Relaxed structures: I-42d ZnSnSb2(101) on P63/mmc MoTe2(0001)

2 cells of ZnSnSb2(101) on 8 of MoTe2(0001), with [010] along [1-100]; the film is strained by +0.6% and −2.3% in the plane and +0.9% along its normal. The learned potential PET-MAD placed the film on the substrate, for up to three pairs of terminations. DFT then relaxed up to 6 Å on each side of the interface, with the rest of the substrate held and the rest of the film rigid, and the same atoms of each slab alone.

The interface (32 Mo, 32 Sb, 16 Sn, 64 Te and 16 Zn atoms), relaxed in r2SCAN+rVV10:
160
Lattice="0 6.1415 0 -14.1833 0 0 0 0 64" pbc="T T F"
Te -12.415 1.024 7.222
Te -8.869 1.024 7.222
Te -5.324 1.024 7.222
Te -1.778 1.024 7.222
Te -10.642 4.094 7.222
Te -7.097 4.094 7.222
Te -3.551 4.094 7.222
Te -0.005 4.094 7.222
Mo -10.644 2.048 9.011
Mo -7.099 2.048 9.011
Mo -3.553 2.048 9.011
Mo -0.007 2.048 9.011
Mo -12.417 5.119 9.011
Mo -8.871 5.119 9.011
Mo -5.326 5.119 9.011
Mo -1.78 5.119 9.011
Te -12.416 1.024 10.805
Te -8.87 1.024 10.805
Te -5.325 1.024 10.805
Te -1.779 1.024 10.805
Te -10.643 4.094 10.805
Te -7.098 4.094 10.805
Te -3.552 4.094 10.805
Te -0.006 4.094 10.805
Te -10.637 2.047 14.283
Te -7.092 2.047 14.283
Te -3.546 2.047 14.283
Te 0 2.047 14.283
Te -12.41 5.118 14.283
Te -8.865 5.118 14.283
Te -5.319 5.118 14.283
Te -1.773 5.118 14.283
Mo -12.41 1.024 16.078
Mo -8.865 1.024 16.078
Mo -5.319 1.024 16.078
Mo -1.773 1.024 16.078
Mo -10.637 4.094 16.078
Mo -7.092 4.094 16.078
Mo -3.546 4.094 16.078
Mo 0 4.094 16.078
Te -10.637 2.047 17.874
Te -7.092 2.047 17.874
Te -3.546 2.047 17.874
Te 0 2.047 17.874
Te -12.41 5.118 17.874
Te -8.865 5.118 17.874
Te -5.319 5.118 17.874
Te -1.773 5.118 17.874
Te -12.41 1.024 21.403
Te -8.865 1.024 21.403
Te -5.319 1.024 21.403
Te -1.773 1.024 21.403
Te -10.637 4.094 21.403
Te -7.092 4.094 21.403
Te -3.546 4.094 21.403
Te 0 4.094 21.403
Mo -10.637 2.047 23.198
Mo -7.092 2.047 23.198
Mo -3.546 2.047 23.198
Mo 0 2.047 23.198
Mo -12.41 5.118 23.198
Mo -8.865 5.118 23.198
Mo -5.319 5.118 23.198
Mo -1.773 5.118 23.198
Te -12.41 1.024 24.994
Te -8.865 1.024 24.994
Te -5.319 1.024 24.994
Te -1.773 1.024 24.994
Te -10.637 4.094 24.994
Te -7.092 4.094 24.994
Te -3.546 4.094 24.994
Te 0 4.094 24.994
Te -7.088 2.062 28.446
Te -5.3 5.119 28.447
Te -3.506 2.045 28.453
Te -14.133 2.05 28.474
Te -10.632 2.066 28.488
Te -12.387 5.124 28.503
Te -8.862 5.125 28.478
Te -1.728 5.1 28.45
Mo -5.315 1.034 30.22
Mo -1.714 0.996 30.234
Mo -3.516 4.108 30.242
Mo -12.384 1.029 30.292
Mo -8.851 1.043 30.254
Mo -14.165 4.085 30.281
Mo -10.618 4.103 30.298
Mo -7.069 4.098 30.251
Te -3.498 2.027 31.97
Te -7.076 2.051 32.039
Te -8.824 5.145 32.045
Te -5.295 5.133 32.026
Te -14.167 2.038 32.079
Te -10.611 2.05 32.086
Te -12.399 5.12 32.096
Te -1.761 5.11 32.066
Sb -4.704 3.432 34.708
Sb -9.654 3.904 35.34
Zn -7.223 2.787 35.397
Sb -2.526 1.281 35.575
Zn -13.992 0.385 35.678
Sn -11.889 2.146 36.189
Sn -4.445 5.53 36.565
Sb -6.773 0.892 37.136
Sb -13.68 4.245 37.082
Sn -8.98 5.339 37.746
Sn -1.693 2.627 37.913
Sb -10.997 0.983 38.651
Sb -3.962 3.97 38.836
Zn -6.045 2.366 39.21
Zn -12.992 5.56 39.262
Sb -0.969 0.773 39.943
Sb -8.097 3.818 39.965
Zn -10.207 2.471 40.682
Zn -3.115 5.542 40.682
Sb -5.168 0.94 41.244
Sb -12.26 4.011 41.244
Sn -0.281 2.475 42.099
Sn -7.373 5.545 42.099
Sb -9.496 1.115 42.816
Sb -2.404 4.186 42.816
Sn -4.529 2.474 43.52
Sn -11.621 5.544 43.52
Sb -13.818 0.944 44.378
Sb -6.726 4.015 44.378
Zn -8.775 2.475 44.943
Zn -1.683 5.546 44.943
Sb -3.812 0.767 45.65
Sb -10.904 3.838 45.65
Zn -13.029 2.471 46.362
Zn -5.937 5.542 46.362
Sb -7.99 0.94 46.924
Sb -0.898 4.011 46.924
Sn -3.103 2.475 47.78
Sn -10.195 5.545 47.78
Sb -12.318 1.115 48.496
Sb -5.226 4.186 48.496
Sn -7.351 2.474 49.201
Sn -0.259 5.544 49.201
Sb -2.456 0.944 50.059
Sb -9.548 4.015 50.059
Zn -11.596 2.475 50.624
Zn -4.505 5.546 50.624
Sb -6.634 0.767 51.33
Sb -13.726 3.838 51.33
Zn -1.704 2.513 52.008
Zn -8.705 5.458 52.09
Sb -10.777 0.918 52.491
Sb -3.702 4.061 52.634
Sn -13.018 5.669 53.415
Sn -5.769 2.328 53.531
Sb -8.017 3.924 54.145
Sb -1 1.243 54.188
Sn -10.272 2.343 54.846
Sn -2.889 5.348 55.061
Zn -0.751 3.611 55.508
Sb -12.095 4.396 55.796
Zn -7.6 5.88 55.81
Sb -5.193 0.927 55.928
Sb -10.059 0.302 56.808

The strained slab of I-42d ZnSnSb2(101) alone (32 Sb, 16 Sn and 16 Zn atoms), relaxed in r2SCAN+rVV10:
64
Lattice="0 6.1415 0 -14.1833 0 0 0 0 35.84" pbc="T T F"
Sb -4.65 3.335 6.754
Sb -9.505 3.936 7.611
Sb -2.625 1.309 7.773
Zn -7.08 2.776 7.765
Zn -13.907 0.483 8.083
Sn -11.81 2.254 8.508
Sn -4.441 5.386 8.715
Sb -6.708 0.813 9.421
Sb -13.698 4.276 9.399
Sn -8.947 5.334 10.038
Sn -1.713 2.597 10.151
Sb -10.982 0.975 10.934
Sb -3.945 3.978 11.082
Zn -5.999 2.34 11.477
Zn -12.986 5.566 11.572
Sb -0.967 0.77 12.214
Sb -8.07 3.785 12.241
Zn -10.186 2.451 12.958
Zn -3.094 5.522 12.958
Sb -5.147 0.92 13.52
Sb -12.239 3.99 13.52
Sn -0.26 2.454 14.376
Sn -7.352 5.525 14.376
Sb -9.475 1.095 15.092
Sb -2.383 4.166 15.092
Sn -4.508 2.454 15.797
Sn -11.6 5.524 15.797
Sb -13.797 0.924 16.655
Sb -6.705 3.994 16.655
Zn -8.753 2.455 17.22
Zn -1.662 5.526 17.22
Sb -3.791 0.747 17.926
Sb -10.883 3.818 17.926
Zn -13.008 2.451 18.639
Zn -5.916 5.522 18.639
Sb -7.969 0.92 19.201
Sb -0.877 3.99 19.201
Sn -3.082 2.454 20.056
Sn -10.174 5.525 20.056
Sb -12.296 1.095 20.772
Sb -5.205 4.166 20.772
Sn -7.33 2.454 21.477
Sn -0.238 5.524 21.477
Sb -2.435 0.924 22.335
Sb -9.527 3.994 22.335
Zn -11.575 2.455 22.9
Zn -4.483 5.526 22.9
Sb -6.613 0.747 23.606
Sb -13.705 3.818 23.606
Zn -1.683 2.493 24.285
Zn -8.684 5.438 24.366
Sb -10.756 0.897 24.767
Sb -3.681 4.041 24.911
Sn -12.997 5.649 25.691
Sn -5.748 2.308 25.807
Sb -7.995 3.904 26.422
Sb -0.979 1.223 26.464
Sn -10.251 2.323 27.122
Sn -2.868 5.328 27.337
Zn -0.73 3.591 27.785
Sb -12.074 4.376 28.073
Zn -7.579 5.86 28.086
Sb -5.172 0.907 28.204
Sb -10.038 0.282 29.084

The interface (32 Mo, 32 Sb, 16 Sn, 64 Te and 16 Zn atoms), relaxed in r2SCAN+rVV10:
160
Lattice="0 6.1415 0 -14.1833 0 0 0 0 64" pbc="T T F"
Te -12.415 1.024 6.779
Te -8.869 1.024 6.779
Te -5.324 1.024 6.779
Te -1.778 1.024 6.779
Te -10.642 4.094 6.779
Te -7.097 4.094 6.779
Te -3.551 4.094 6.779
Te -0.005 4.094 6.779
Mo -10.644 2.048 8.568
Mo -7.099 2.048 8.568
Mo -3.553 2.048 8.568
Mo -0.007 2.048 8.568
Mo -12.417 5.119 8.568
Mo -8.871 5.119 8.568
Mo -5.326 5.119 8.568
Mo -1.78 5.119 8.568
Te -12.416 1.024 10.362
Te -8.87 1.024 10.362
Te -5.325 1.024 10.362
Te -1.779 1.024 10.362
Te -10.643 4.094 10.362
Te -7.098 4.094 10.362
Te -3.552 4.094 10.362
Te -0.006 4.094 10.362
Te -10.637 2.047 13.84
Te -7.092 2.047 13.84
Te -3.546 2.047 13.84
Te 0 2.047 13.84
Te -12.41 5.118 13.84
Te -8.865 5.118 13.84
Te -5.319 5.118 13.84
Te -1.773 5.118 13.84
Mo -12.41 1.024 15.635
Mo -8.865 1.024 15.635
Mo -5.319 1.024 15.635
Mo -1.773 1.024 15.635
Mo -10.637 4.094 15.635
Mo -7.092 4.094 15.635
Mo -3.546 4.094 15.635
Mo 0 4.094 15.635
Te -10.637 2.047 17.43
Te -7.092 2.047 17.43
Te -3.546 2.047 17.43
Te 0 2.047 17.43
Te -12.41 5.118 17.43
Te -8.865 5.118 17.43
Te -5.319 5.118 17.43
Te -1.773 5.118 17.43
Te -12.41 1.024 20.959
Te -8.865 1.024 20.959
Te -5.319 1.024 20.959
Te -1.773 1.024 20.959
Te -10.637 4.094 20.959
Te -7.092 4.094 20.959
Te -3.546 4.094 20.959
Te 0 4.094 20.959
Mo -10.637 2.047 22.755
Mo -7.092 2.047 22.755
Mo -3.546 2.047 22.755
Mo 0 2.047 22.755
Mo -12.41 5.118 22.755
Mo -8.865 5.118 22.755
Mo -5.319 5.118 22.755
Mo -1.773 5.118 22.755
Te -12.41 1.024 24.55
Te -8.865 1.024 24.55
Te -5.319 1.024 24.55
Te -1.773 1.024 24.55
Te -10.637 4.094 24.55
Te -7.092 4.094 24.55
Te -3.546 4.094 24.55
Te 0 4.094 24.55
Te -14.135 2.098 28.032
Te -7.081 2.086 28.014
Te -3.512 2.107 28.002
Te -12.371 5.168 28.042
Te -8.864 5.169 28.032
Te -5.314 5.184 28.002
Te -1.714 5.186 28.011
Te -10.609 2.094 28.056
Mo -12.38 1.064 29.845
Mo -8.83 1.065 29.841
Mo -5.29 1.097 29.806
Mo -1.737 1.093 29.812
Mo -14.135 4.14 29.826
Mo -10.616 4.143 29.848
Mo -7.09 4.129 29.793
Mo -3.512 4.177 29.764
Te -5.311 5.163 31.549
Te -14.155 2.097 31.626
Te -10.603 2.089 31.64
Te -7.05 2.102 31.623
Te -3.512 2.16 31.568
Te -8.829 5.155 31.628
Te -1.739 5.17 31.578
Te -12.383 5.163 31.651
Sb -4.207 0.373 34.407
Zn -2.353 4.803 34.567
Sb -8.295 0.366 35.423
Sb -0.747 3.097 35.601
Zn -6.059 5.197 35.643
Sn -3.078 1.767 36.542
Sb -12.503 0.452 36.862
Sn -10.18 5.12 36.935
Sb -5.277 3.392 37.285
Sn -7.411 1.649 37.832
Sn -0.284 4.781 37.85
Sb -2.498 0.143 38.769
Sb -9.624 3.133 38.79
Zn -11.731 1.567 39.197
Zn -4.573 4.8 39.361
Sb -13.779 3.049 39.984
Sb -6.721 6.123 40.012
Zn -1.727 1.678 40.719
Zn -8.819 4.749 40.719
Sb -10.871 0.147 41.281
Sb -3.78 3.218 41.281
Sn -5.985 1.682 42.137
Sn -13.076 4.753 42.137
Sb -1.016 0.323 42.853
Sb -8.108 3.393 42.853
Sn -10.233 1.681 43.558
Sn -3.141 4.752 43.558
Sb -5.338 0.151 44.416
Sb -12.43 3.222 44.416
Zn -0.295 1.682 44.981
Zn -7.386 4.753 44.981
Sb -2.424 3.045 45.687
Sb -9.516 6.116 45.687
Zn -4.549 1.678 46.4
Zn -11.64 4.749 46.4
Sb -13.693 0.147 46.962
Sb -6.602 3.218 46.962
Sn -8.806 1.682 47.817
Sn -1.715 4.753 47.817
Sb -3.838 0.323 48.534
Sb -10.929 3.393 48.534
Sn -13.055 1.681 49.238
Sn -5.963 4.752 49.238
Sb -8.16 0.151 50.096
Sb -1.068 3.222 50.096
Zn -3.116 1.682 50.661
Zn -10.208 4.753 50.661
Sb -5.246 3.045 51.368
Sb -12.338 6.116 51.368
Zn -7.389 1.706 52.045
Zn -0.176 4.632 52.162
Sb -2.3 0.043 52.537
Sb -9.442 3.211 52.623
Sn -11.668 1.696 53.517
Sn -4.539 4.765 53.512
Sb -6.656 0.36 54.149
Sn -1.792 2.004 54.407
Sb -13.658 3.49 54.456
Sn -8.782 4.778 54.894
Sb -11.125 0.004 55.744
Zn -6.035 2.232 55.867
Sb -3.69 3.428 55.867
Zn -9.465 1.746 56.558
Sb -7.834 3.53 57.252

The strained slab of I-42d ZnSnSb2(101) alone (32 Sb, 16 Sn and 16 Zn atoms), relaxed in r2SCAN+rVV10:
64
Lattice="0 6.1415 0 -14.1833 0 0 0 0 38.4" pbc="T T F"
Sb -4.097 0.493 7.612
Zn -2.465 4.856 8.296
Sb -8.207 0.398 9.008
Zn -5.869 5.336 9.036
Sb -0.806 3.112 9.128
Sn -3.142 1.724 9.97
Sb -12.48 0.454 10.413
Sn -10.123 5.166 10.503
Sb -5.247 3.458 10.732
Sn -7.371 1.73 11.371
Sn -0.283 4.784 11.372
Sb -2.497 0.174 12.252
Sb -9.621 3.147 12.328
Zn -11.728 1.584 12.726
Zn -4.547 4.805 12.851
Sb -6.688 0.012 13.514
Sb -13.766 3.069 13.507
Zn -1.708 1.704 14.228
Zn -8.8 4.775 14.228
Sb -10.853 0.173 14.79
Sb -3.761 3.244 14.79
Sn -5.966 1.708 15.645
Sn -13.057 4.779 15.645
Sb -0.997 0.349 16.361
Sb -8.089 3.419 16.361
Sn -10.214 1.707 17.066
Sn -3.122 4.778 17.066
Sb -5.319 0.177 17.924
Sb -12.411 3.248 17.924
Zn -0.276 1.708 18.489
Zn -7.367 4.779 18.489
Sb -9.497 0 19.195
Sb -2.405 3.071 19.195
Zn -4.53 1.704 19.908
Zn -11.622 4.775 19.908
Sb -13.674 0.173 20.47
Sb -6.583 3.244 20.47
Sn -8.788 1.708 21.326
Sn -1.696 4.779 21.326
Sb -3.819 0.349 22.042
Sb -10.91 3.419 22.042
Sn -13.036 1.707 22.747
Sn -5.944 4.778 22.747
Sb -8.141 0.177 23.605
Sb -1.049 3.248 23.605
Zn -3.098 1.708 24.169
Zn -10.189 4.779 24.169
Sb -12.319 0 24.876
Sb -5.227 3.071 24.876
Zn -7.37 1.732 25.553
Zn -0.157 4.658 25.67
Sb -2.281 0.07 26.045
Sb -9.423 3.237 26.132
Sn -11.649 1.722 27.026
Sn -4.52 4.791 27.02
Sb -6.637 0.386 27.657
Sn -1.773 2.03 27.915
Sb -13.639 3.516 27.965
Sn -8.763 4.804 28.402
Sb -11.106 0.03 29.253
Zn -6.016 2.258 29.375
Sb -3.671 3.454 29.376
Zn -9.446 1.772 30.066
Sb -7.816 3.556 30.761
